Relaxed structures from a DFT study of interstitial H in amorphous Sn-Zn oxide (Sn:Zn = 1:2)

They can include metastable forms and reference structures, such as a clean host or a free molecule. Learned potentials proposed many of the starting structures, and made any amorphous part.

A periodic cell (HO88Sn22Zn44, charge -1), relaxed in r2SCAN:
155
Lattice="12.3919 0 0 0 12.3919 0 0 0 12.3919" pbc="T T T"
Sn 8.431 10.485 0.145
O 9.644 12.309 0.11
O 2.284 2.489 0.184
O 3.317 5.54 0.151
Zn 3.907 9.236 0.244
O 2.054 8.693 0.306
O 4.598 0.656 0.47
O 7.087 8.994 0.549
O 6.96 11.836 0.548
Zn 8.036 1.132 0.566
Sn 1.654 6.687 0.556
Zn 2.673 0.593 0.687
O 0.426 4.954 0.862
O 12.061 7.473 1.045
O 12.236 10.378 0.961
Zn 3.176 3.866 1.234
O 5.205 3.442 1.318
Zn 5.522 5.468 1.379
Sn 11.028 5.806 1.53
O 7.539 6.004 1.485
Sn 10.835 9.052 1.552
O 12.381 2.305 1.786
Zn 10.522 2.663 1.925
Zn 10.183 12.339 1.929
Zn 5.658 12.383 2.045
Zn 7.554 7.921 2.067
O 4.192 9.114 2.083
O 9.384 10.425 2.14
O 8.914 1.534 2.18
O 9.846 4.43 2.257
O 9.569 7.52 2.35
Zn 0.453 11.494 2.392
O 1.907 0.345 2.461
O 2.155 6.824 2.48
H 6.631 10.622 2.634
Zn 8.158 5.058 3.01
Zn 2.559 8.647 3.03
Zn 1.421 2.164 3.132
O 3.083 3.303 3.13
O 5.092 5.284 3.236
Sn 5.28 3.199 3.322
O 11.315 12.155 3.422
O 6.146 1.289 3.481
O 4.43 11.639 3.49
O 11.499 6.005 3.626
O 11.353 8.968 3.567
Sn 5.369 9.811 3.575
O 7.261 3.587 3.74
O 6.462 7.992 3.712
O 1.441 10.179 3.735
Zn 1.1 5.977 3.777
Zn 2.574 11.771 3.997
Sn 8.239 1.822 4.112
Zn 9.793 10.886 4.145
O 10.178 2.573 4.284
Zn 4.887 6.851 4.259
Sn 10.118 7.488 4.33
Zn 10.476 4.437 4.561
O 8.543 12.295 4.627
O 8.936 5.863 4.74
O 3.844 8.563 4.677
Zn 11.35 1.081 4.893
Zn 4.86 0.379 5.044
O 0.764 1.928 5.017
Zn 3.272 4.297 5.071
O 1.208 7.569 5.059
O 8.953 9.007 5.15
Sn 0.214 9.377 5.13
O 4.681 2.883 5.247
O 1.471 4.854 5.266
O 6.087 10.294 5.407
Zn 7.038 8.661 5.59
O 11.166 10.675 5.743
O 2.976 0.026 5.784
O 3.878 6.113 5.871
Zn 7.324 11.691 6.012
O 8.032 2.335 6.099
Zn 0.377 3.505 6.086
O 11.165 7.924 6.09
Zn 7.753 5.56 6.231
O 11.321 4.804 6.347
Sn 2.794 7.826 6.339
Zn 0.084 6.364 6.375
Zn 1.78 1.285 6.62
O 5.907 0.56 6.652
O 1.543 9.538 6.722
O 11.032 1.06 6.832
Sn 6.078 2.595 6.809
O 6.79 7.264 6.826
O 6.266 4.556 6.899
Sn 9.865 9.491 6.979
Zn 2.595 11.091 7.186
Zn 9.529 2.11 7.363
Zn 5.048 6.119 7.436
O 8.401 10.852 7.387
Zn 11.65 11.831 7.538
O 1.484 2.854 7.794
O 1.253 7.064 7.814
O 3.974 7.981 7.907
O 4.402 2.321 7.984
Zn 10.363 5.136 8.077
O 8.536 5.65 8.089
O 1.149 12.269 8.052
O 11.279 10.085 8.29
O 4.083 10.942 8.33
Zn 4.673 0.378 8.446
O 9.199 8.426 8.532
O 7.23 2.523 8.576
O 10.516 3.271 8.644
Sn 7.508 7.362 8.749
Zn 0.547 8.961 8.663
Zn 12.299 2.69 9.013
Zn 7.226 4.414 9.039
Zn 7.365 10.552 9.01
O 3.16 5.204 9.076
O 5.916 5.926 9.208
Sn 3.047 3.053 9.298
O 11.616 5.867 9.309
O 6.265 8.968 9.269
Sn 1.205 5.723 9.38
Sn 4.09 9.276 9.459
O 6.208 12.198 9.681
O 2.029 9.687 9.799
O 3.064 1.105 9.86
O 9.519 1.215 9.873
Sn 7.592 1.173 9.952
Sn 1.411 0.017 10.082
Zn 10.187 9.603 10.104
O 1.195 3.83 10.253
Zn 9.878 3.222 10.513
O 11.924 8.689 10.469
O 8.582 10.732 10.506
O 12.129 11.31 10.524
O 0.096 1.506 10.643
O 4.459 3.591 10.677
O 8.279 4.274 10.695
Sn 4.464 5.667 10.723
O 7.911 7.361 10.722
O 4.31 7.695 10.859
Zn 10.81 0.263 11.009
Zn 11.347 6.933 10.972
O 1.103 6.7 11.05
O 4.761 10.144 11.222
Zn 6.252 8.402 11.306
O 6.995 1.962 11.634
Sn 0.83 9.87 11.586
Zn 5.456 11.863 11.58
O 2.029 11.592 11.834
Sn 8.078 5.796 11.915
O 6.01 5.771 11.963
Zn 5.125 2.404 12.067
O 10.81 3.09 12.15
O 10.085 6.05 12.15
O 9.906 9.153 12.188
Sn 0.397 3.025 12.273

A periodic cell (HO88Sn22Zn44, charge -1), relaxed in HSE06:
155
Lattice="12.3919 0 0 0 12.3919 0 0 0 12.3919" pbc="T T T"
O 3.312 5.553 0.146
Sn 8.441 10.472 0.146
O 9.642 12.285 0.124
O 2.275 2.497 0.198
O 2.045 8.687 0.278
Zn 3.886 9.253 0.253
O 4.597 0.64 0.461
O 7.103 8.989 0.534
Zn 8.036 1.103 0.569
Sn 1.653 6.692 0.552
O 6.97 11.815 0.556
Zn 2.671 0.59 0.684
O 0.421 4.967 0.862
O 12.247 10.363 0.957
O 12.059 7.474 1.052
Zn 3.178 3.876 1.239
O 5.199 3.444 1.323
Zn 5.541 5.453 1.377
Sn 11.031 5.821 1.53
O 7.547 6.004 1.473
Sn 10.844 9.053 1.558
O 12.378 2.319 1.775
Zn 10.51 2.684 1.852
Zn 10.145 12.327 1.958
Zn 7.562 7.928 2.063
O 4.172 9.168 2.096
O 9.388 10.41 2.148
Zn 5.644 12.386 2.051
O 8.924 1.549 2.176
O 9.874 4.444 2.269
O 9.578 7.522 2.357
Zn 0.446 11.479 2.404
O 1.904 0.332 2.461
O 2.149 6.837 2.467
H 6.62 10.603 2.624
Zn 8.177 5.064 3.004
Zn 2.559 8.65 3.043
Zn 1.42 2.154 3.124
O 3.101 3.292 3.132
O 5.085 5.275 3.24
Sn 5.295 3.201 3.317
O 11.312 12.151 3.426
O 6.157 1.31 3.455
O 4.441 11.656 3.523
O 11.499 6.018 3.62
O 11.363 8.96 3.568
Sn 5.363 9.825 3.586
O 7.268 3.59 3.721
O 6.446 8.002 3.698
Zn 1.092 5.996 3.771
O 1.43 10.177 3.754
Zn 2.578 11.758 4
Sn 8.237 1.832 4.106
Zn 9.796 10.888 4.161
O 10.15 2.582 4.324
Zn 4.888 6.856 4.254
Sn 10.13 7.488 4.326
Zn 10.481 4.446 4.559
O 8.531 12.306 4.608
O 8.945 5.877 4.739
O 3.84 8.567 4.684
Zn 11.347 1.098 4.882
O 0.759 1.94 5.015
Zn 3.291 4.311 5.033
Zn 4.819 0.448 5.056
O 1.215 7.575 5.068
Sn 0.212 9.365 5.136
O 4.698 2.861 5.237
O 1.489 4.865 5.245
O 8.967 8.988 5.154
O 6.098 10.279 5.4
Zn 7.05 8.651 5.572
O 11.167 10.647 5.748
O 2.95 0.025 5.796
O 3.879 6.126 5.869
Zn 7.317 11.691 6.002
O 8.011 2.327 6.094
Zn 0.416 3.527 6.087
O 11.169 7.92 6.079
Zn 7.761 5.565 6.238
O 11.336 4.805 6.345
Sn 2.798 7.828 6.337
Zn 0.092 6.368 6.378
O 5.902 0.572 6.65
Zn 1.738 1.271 6.627
O 1.543 9.529 6.716
O 11.03 1.029 6.823
Sn 6.076 2.601 6.813
O 6.797 7.264 6.828
O 6.264 4.554 6.879
Sn 9.865 9.478 6.975
Zn 2.588 11.086 7.202
Zn 9.549 2.114 7.312
Zn 5.059 6.126 7.425
O 8.406 10.835 7.37
Zn 11.649 11.807 7.542
O 1.484 2.859 7.801
O 1.263 7.045 7.821
O 3.967 7.999 7.898
O 4.41 2.327 7.997
Zn 10.371 5.124 8.078
O 8.54 5.655 8.093
O 1.137 12.263 8.074
O 11.273 10.057 8.285
Zn 4.69 0.372 8.438
O 4.067 10.943 8.36
O 9.186 8.417 8.512
O 7.213 2.542 8.578
O 10.511 3.253 8.638
Sn 7.501 7.362 8.742
Zn 0.552 8.949 8.671
Zn 12.302 2.703 9.029
Zn 7.234 4.429 9.044
Zn 7.388 10.549 9.011
O 3.153 5.199 9.097
O 5.914 5.926 9.204
Sn 3.048 3.059 9.296
O 11.632 5.851 9.308
O 6.269 8.966 9.258
Sn 1.212 5.721 9.39
Sn 4.086 9.267 9.462
O 6.233 12.213 9.685
O 2.034 9.65 9.809
O 3.034 1.126 9.855
O 9.484 1.22 9.92
Sn 7.568 1.218 9.957
Sn 1.393 0.043 10.092
Zn 10.184 9.574 10.103
O 1.2 3.831 10.255
Zn 9.869 3.218 10.512
O 11.926 8.688 10.483
O 8.591 10.697 10.517
O 12.134 11.315 10.519
O 0.087 1.514 10.658
O 4.443 3.598 10.682
O 8.275 4.278 10.712
Sn 4.469 5.665 10.725
O 7.908 7.348 10.705
O 4.316 7.682 10.838
Zn 10.794 0.248 11.016
Zn 11.359 6.916 10.974
O 1.091 6.679 11.059
O 4.764 10.126 11.22
Zn 6.255 8.407 11.29
Sn 0.828 9.873 11.575
Zn 5.476 11.841 11.583
O 6.988 1.957 11.652
O 2.019 11.594 11.814
Sn 8.078 5.806 11.91
O 6.014 5.77 11.956
Zn 5.119 2.403 12.075
O 10.83 3.116 12.139
O 10.077 6.057 12.163
O 9.912 9.148 12.209
Sn 0.405 3.039 12.279

A periodic cell (HO88Sn22Zn44, charge -1), relaxed in r2SCAN:
155
Lattice="12.3919 0 0 0 12.3919 0 0 0 12.3919" pbc="T T T"
O 9.68 12.378 0.106
O 2.311 2.44 0.249
O 3.271 5.521 0.191
Zn 3.935 9.017 0.189
Sn 8.496 10.479 0.201
O 2.025 8.621 0.291
O 4.63 0.673 0.447
Sn 1.568 6.633 0.498
O 7.128 9.002 0.612
Zn 2.707 0.571 0.677
Zn 8.049 1.087 0.693
O 0.31 4.976 0.688
O 6.988 11.778 0.721
O 12.037 7.454 1.041
O 12.271 10.383 1.04
Zn 3.18 3.849 1.251
O 5.225 3.43 1.414
Zn 5.425 5.481 1.502
Sn 10.967 5.823 1.546
O 7.448 5.959 1.584
Sn 10.88 9.054 1.614
O 12.379 2.335 1.718
Zn 10.504 2.678 1.688
Zn 10.278 12.378 1.947
Zn 5.636 0.125 2.025
O 4.228 8.861 2.048
Zn 7.593 7.869 2.084
O 9.449 10.478 2.145
O 8.977 1.543 2.273
O 9.852 4.379 2.282
O 2.079 6.748 2.429
O 9.575 7.535 2.388
Zn 0.504 11.524 2.446
O 1.965 0.377 2.474
Zn 2.511 8.534 3.01
Zn 1.404 2.203 3.097
O 3.064 3.352 3.144
Zn 8.16 4.99 3.06
O 4.526 11.451 3.257
Sn 5.262 3.149 3.415
O 5.078 5.263 3.399
O 11.384 12.211 3.491
O 6.103 1.227 3.589
O 11.467 6.011 3.623
O 11.375 8.989 3.604
Sn 5.198 9.609 3.619
O 1.53 10.181 3.685
O 7.262 3.527 3.844
Zn 1.043 6.003 3.791
O 6.519 8.057 3.751
Zn 2.683 11.793 3.952
Sn 8.351 1.844 4.234
Zn 9.89 10.917 4.207
Sn 10.119 7.49 4.376
O 10.235 2.576 4.479
Zn 5.085 6.795 4.532
Zn 10.493 4.45 4.62
O 3.875 8.536 4.729
O 8.634 12.312 4.708
O 8.912 5.869 4.755
Zn 3.27 4.467 4.948
Zn 5.135 0.009 5.034
Zn 11.543 1.185 4.98
O 0.965 2.008 5.043
O 1.271 7.631 5.009
Sn 0.29 9.417 5.118
O 6.193 10.495 5.149
O 9.024 9.073 5.153
O 4.559 2.905 5.307
O 1.455 4.942 5.305
O 3.205 0.013 5.689
Zn 7.121 8.885 5.67
O 11.237 10.685 5.804
O 3.855 6.157 5.951
O 11.203 7.923 6.094
O 8.021 2.251 6.249
Zn 0.479 3.548 6.197
Zn 7.651 5.609 6.232
Zn 7.498 11.849 6.179
Zn 2.556 1.703 6.408
O 11.338 4.84 6.367
Zn 0.159 6.369 6.405
Sn 2.774 7.876 6.433
O 1.651 9.669 6.63
O 5.952 0.523 6.743
Sn 6.001 2.577 6.834
O 6.842 7.385 6.763
O 6.164 4.559 6.873
O 11.209 1.161 7.001
Sn 9.926 9.41 7.041
Zn 2.651 11.231 7.177
O 8.35 10.671 7.401
Zn 11.798 11.8 7.474
Zn 9.499 1.995 7.57
Zn 4.77 5.859 7.658
O 1.538 2.766 7.796
O 1.202 7.286 7.801
O 4.201 2.212 7.863
Zn 10.353 5.155 8.047
O 4.009 7.995 7.966
O 8.487 5.622 8.054
O 1.204 12.16 8.143
O 11.317 10.103 8.331
O 4.103 10.954 8.378
Zn 12.143 2.273 8.545
O 9.275 8.284 8.531
Zn 4.693 0.378 8.616
O 6.908 2.605 8.705
O 10.494 3.296 8.703
Sn 7.494 7.371 8.719
Zn 0.555 8.945 8.703
O 3.289 5.134 9.004
Zn 7.231 4.456 9.069
Zn 7.416 10.623 9.117
Sn 0.833 5.484 9.196
O 5.946 5.974 9.261
O 6.32 9.001 9.327
Sn 3.004 3.055 9.366
O 9.411 0.926 9.465
Sn 4.13 9.288 9.497
O 11.162 5.781 9.798
O 6.294 12.264 9.79
O 2.051 9.528 9.905
O 3.094 1.099 9.958
Sn 7.614 1.362 10.028
Sn 1.403 0.023 10.102
Zn 10.477 10.083 10.182
O 0.105 1.542 10.44
O 1.364 3.875 10.485
H 1.754 7.584 10.495
O 11.958 8.658 10.545
Zn 10.23 4.074 10.555
O 8.646 10.661 10.589
O 4.489 3.565 10.705
O 8.278 4.231 10.737
Sn 4.38 5.652 10.734
O 7.972 7.291 10.74
O 12.04 11.357 10.671
O 1.532 6.678 10.783
Zn 10.546 7.341 10.918
O 4.358 7.702 10.925
Zn 10.742 0.681 10.988
Zn 6.349 8.439 11.313
O 4.785 10.139 11.281
Zn 5.528 11.839 11.63
Sn 0.817 9.899 11.653
O 7.037 1.965 11.781
O 2.016 11.588 11.843
O 10.826 2.898 11.991
O 5.896 5.741 12.048
Sn 7.908 5.716 11.976
Zn 5.134 2.44 12.11
Sn 0.459 3.021 12.176
O 9.955 9.077 12.241
O 9.899 5.991 12.252

A periodic cell (HO88Sn22Zn44, charge -1), relaxed in HSE06:
155
Lattice="12.3919 0 0 0 12.3919 0 0 0 12.3919" pbc="T T T"
O 9.686 12.351 0.098
O 3.276 5.534 0.197
O 2.022 8.613 0.246
Zn 3.926 9.024 0.195
Sn 8.509 10.47 0.189
O 2.302 2.444 0.282
O 4.638 0.658 0.44
Sn 1.577 6.634 0.492
O 7.149 9.009 0.596
Zn 2.708 0.571 0.664
Zn 8.063 1.072 0.673
O 0.325 4.992 0.71
O 7.005 11.77 0.722
O 12.035 7.459 1.02
O 12.285 10.374 1.014
Zn 3.195 3.849 1.266
O 5.226 3.445 1.411
Zn 5.453 5.486 1.479
Sn 10.988 5.836 1.559
O 7.468 5.987 1.565
Sn 10.891 9.058 1.603
O 12.388 2.356 1.735
Zn 10.512 2.705 1.686
Zn 5.63 0.114 2.026
Zn 10.235 12.371 1.955
Zn 7.595 7.895 2.088
O 4.203 8.977 2.069
O 9.451 10.461 2.13
O 8.984 1.558 2.249
O 9.887 4.407 2.308
O 2.067 6.773 2.416
O 9.589 7.549 2.392
Zn 0.484 11.515 2.446
O 1.959 0.355 2.468
Zn 8.178 5.02 3.043
Zn 2.506 8.546 3.008
Zn 1.42 2.184 3.109
O 3.097 3.325 3.171
O 4.546 11.488 3.335
Sn 5.285 3.193 3.408
O 5.111 5.281 3.367
O 11.361 12.2 3.478
O 6.097 1.268 3.552
O 11.485 6.034 3.621
O 11.384 8.988 3.59
O 6.48 8.075 3.729
Sn 5.172 9.631 3.677
O 1.503 10.169 3.692
O 7.283 3.539 3.783
Zn 1.07 5.996 3.796
Zn 2.669 11.758 3.941
Sn 8.322 1.85 4.202
Zn 9.874 10.914 4.198
Sn 10.138 7.497 4.362
O 10.187 2.591 4.47
Zn 5.017 6.787 4.502
Zn 10.485 4.462 4.616
O 3.851 8.518 4.732
O 8.601 12.317 4.655
O 8.922 5.898 4.752
Zn 5.038 0.191 5.03
Zn 11.447 1.183 4.969
O 0.851 1.993 5.048
O 1.261 7.616 5.018
Zn 3.274 4.357 5.058
O 9.032 9.064 5.14
Sn 0.28 9.395 5.118
O 6.187 10.44 5.195
O 4.67 2.934 5.306
O 1.473 4.912 5.293
Zn 7.129 8.822 5.628
O 3.12 12.386 5.704
O 11.24 10.675 5.79
O 3.848 6.142 5.972
O 11.198 7.939 6.079
Zn 7.436 11.806 6.109
O 8.002 2.248 6.197
Zn 0.48 3.575 6.226
Zn 7.682 5.624 6.256
O 11.329 4.855 6.364
Zn 0.149 6.379 6.417
Sn 2.757 7.844 6.444
Zn 2.034 1.349 6.547
O 1.651 9.648 6.603
O 5.933 0.544 6.713
O 6.842 7.374 6.78
Sn 6.035 2.592 6.859
O 6.212 4.563 6.919
O 11.189 1.156 7.02
Sn 9.917 9.434 7.015
Zn 2.713 11.126 7.181
O 8.395 10.741 7.377
Zn 11.776 11.793 7.474
Zn 9.462 1.999 7.564
Zn 4.798 5.857 7.664
O 1.509 2.732 7.831
O 1.213 7.296 7.785
O 4 8.036 7.95
O 4.358 2.279 8.014
Zn 10.363 5.161 8.068
O 8.508 5.661 8.078
O 1.236 12.207 8.062
O 11.323 10.082 8.305
O 4.123 10.969 8.416
O 9.236 8.342 8.5
Zn 4.718 0.402 8.603
Zn 12.091 2.301 8.612
O 7.112 2.595 8.655
O 10.445 3.302 8.71
Sn 7.492 7.383 8.722
Zn 0.57 8.933 8.697
O 3.322 5.125 9.03
Zn 7.256 4.468 9.08
Zn 7.447 10.609 9.084
Sn 0.821 5.419 9.192
O 5.957 5.984 9.275
O 6.317 9.008 9.308
Sn 3.042 3.062 9.38
O 9.433 0.89 9.483
Sn 4.137 9.287 9.499
O 11.165 5.753 9.83
O 6.317 12.264 9.785
O 3.062 1.107 9.935
O 2.059 9.579 9.88
Sn 7.644 1.329 10.018
Sn 1.398 0.032 10.062
Zn 10.462 10.011 10.153
O 0.084 1.513 10.455
O 1.375 3.835 10.498
H 1.741 7.526 10.494
O 11.987 8.659 10.543
Zn 10.205 4.074 10.576
O 8.649 10.645 10.585
O 12.066 11.331 10.598
Sn 4.394 5.656 10.742
O 7.955 7.324 10.729
O 4.483 3.58 10.755
O 8.265 4.275 10.777
O 1.495 6.637 10.789
O 4.335 7.704 10.907
Zn 10.758 0.573 10.961
Zn 10.677 7.291 10.988
Zn 6.345 8.457 11.298
O 4.798 10.125 11.28
Sn 0.833 9.911 11.627
Zn 5.552 11.826 11.627
O 7.064 1.949 11.751
O 1.996 11.609 11.809
O 10.861 2.958 12.019
O 5.906 5.801 12.042
Sn 7.917 5.778 11.971
Zn 5.174 2.434 12.123
Sn 0.469 3.034 12.201
O 9.976 9.09 12.236
O 9.898 6.021 12.292

A periodic cell (O88Sn22Zn44), relaxed in r2SCAN:
154
Lattice="12.3919 0 0 0 12.3919 0 0 0 12.3919" pbc="T T T"
O 2.269 2.481 0.174
Zn 3.958 9.091 0.204
Sn 8.438 10.502 0.183
O 9.63 12.316 0.153
O 3.34 5.523 0.258
O 4.581 0.699 0.454
Sn 1.61 6.654 0.493
O 2.044 8.723 0.468
Zn 8.037 1.132 0.648
O 0.318 4.981 0.645
O 7.088 9.016 0.582
Zn 2.655 0.614 0.666
O 6.94 11.803 0.721
O 12.015 7.464 0.997
O 12.23 10.38 1.07
Zn 3.175 3.81 1.255
O 5.22 3.415 1.364
Zn 5.423 5.47 1.393
Sn 10.982 5.804 1.499
O 7.469 5.989 1.518
Sn 10.822 9.045 1.591
O 0.032 2.425 1.798
Zn 5.594 0.125 2.025
Zn 10.162 12.326 1.983
Zn 10.588 2.634 2.135
O 9.793 4.382 2.108
Zn 7.541 7.888 2.066
O 4.208 9.016 2.081
O 9.373 10.416 2.187
O 8.924 1.529 2.259
O 2.042 6.802 2.442
O 9.554 7.512 2.363
O 1.927 0.361 2.473
Zn 0.436 11.548 2.461
Zn 2.382 8.682 2.74
Zn 8.175 5.008 2.992
Zn 1.425 2.184 3.157
O 3.096 3.285 3.157
O 5.092 5.282 3.279
Sn 5.274 3.208 3.372
O 4.539 11.521 3.393
O 11.305 12.195 3.49
O 6.109 1.273 3.552
O 11.454 5.952 3.611
O 11.377 8.933 3.589
O 6.439 8.034 3.709
Sn 5.144 9.635 3.723
O 1.477 10.164 3.727
O 7.264 3.572 3.784
Zn 1.067 5.968 3.797
Zn 2.641 11.767 3.94
Sn 8.246 1.825 4.178
Zn 9.804 10.872 4.204
O 10.206 2.603 4.318
Sn 10.115 7.468 4.345
Zn 4.864 6.781 4.357
Zn 10.472 4.456 4.688
O 8.593 12.31 4.698
O 8.924 5.844 4.754
O 3.818 8.493 4.765
Zn 4.961 0.289 5.028
Zn 11.374 1.117 4.993
O 0.798 1.912 5.054
Zn 3.248 4.262 5.127
O 1.196 7.53 5.102
Sn 0.248 9.354 5.139
O 8.985 9.017 5.157
O 4.674 2.905 5.292
O 1.458 4.834 5.26
O 6.2 10.336 5.262
Zn 7.089 8.665 5.597
O 3.069 12.367 5.716
O 11.205 10.658 5.787
O 3.842 6.08 5.954
Zn 0.41 3.504 6.141
O 11.161 7.911 6.105
Zn 7.381 11.724 6.09
O 8.026 2.316 6.155
Zn 7.729 5.536 6.256
O 11.341 4.809 6.43
Zn 0.066 6.37 6.416
Sn 2.748 7.772 6.431
Zn 1.936 1.285 6.589
O 5.921 0.526 6.682
O 1.557 9.516 6.738
O 6.761 7.258 6.81
Sn 6.041 2.561 6.863
O 11.112 1.149 7.004
O 6.258 4.523 6.962
Sn 9.889 9.435 7.035
Zn 2.648 11.058 7.14
O 8.421 10.806 7.416
Zn 9.442 2.087 7.506
Zn 4.987 6.03 7.514
Zn 11.701 11.792 7.49
O 1.476 2.793 7.791
O 1.194 7.06 7.879
O 4.341 2.283 7.995
O 3.918 7.967 8.004
O 1.191 12.215 7.987
O 8.514 5.612 8.113
Zn 10.377 5.188 8.173
O 11.299 10.079 8.342
O 4.131 10.914 8.288
Zn 4.646 0.37 8.548
O 9.19 8.341 8.516
O 7.19 2.476 8.626
Zn 12.137 2.289 8.671
O 10.499 3.313 8.657
Sn 7.486 7.33 8.747
Zn 0.575 8.929 8.753
Zn 7.183 4.385 9.061
O 3.117 5.16 9.051
Zn 7.404 10.518 9.053
O 5.88 5.926 9.248
Sn 2.973 3.013 9.343
O 6.277 8.96 9.302
Sn 1.145 5.726 9.476
O 11.554 5.95 9.496
Sn 4.116 9.311 9.495
O 6.211 12.162 9.723
O 9.531 1.169 9.755
O 2.003 9.882 9.842
O 3.064 1.031 9.864
Sn 7.62 1.115 9.986
Sn 1.43 12.259 10.031
Zn 10.431 10.033 10.224
O 1.213 3.864 10.343
O 0.191 1.454 10.417
Zn 9.886 3.274 10.494
O 12.006 8.67 10.555
O 8.586 10.789 10.555
O 4.41 3.589 10.691
O 8.234 4.203 10.726
Sn 4.362 5.679 10.742
O 7.916 7.295 10.733
O 12.015 11.314 10.674
O 1.673 6.876 10.929
Zn 10.899 7.176 10.93
O 4.379 7.736 10.948
Zn 10.868 0.565 11.151
Zn 6.32 8.388 11.314
O 4.722 10.193 11.251
Zn 5.482 11.872 11.634
O 6.997 1.873 11.675
Sn 0.826 9.896 11.709
Sn 7.98 5.719 11.943
O 1.954 11.623 11.894
O 10.84 2.691 12.021
O 5.945 5.698 11.967
Zn 5.149 2.449 12.06
O 9.979 6.022 12.15
Sn 0.404 3.027 12.187
O 9.936 9.174 12.195
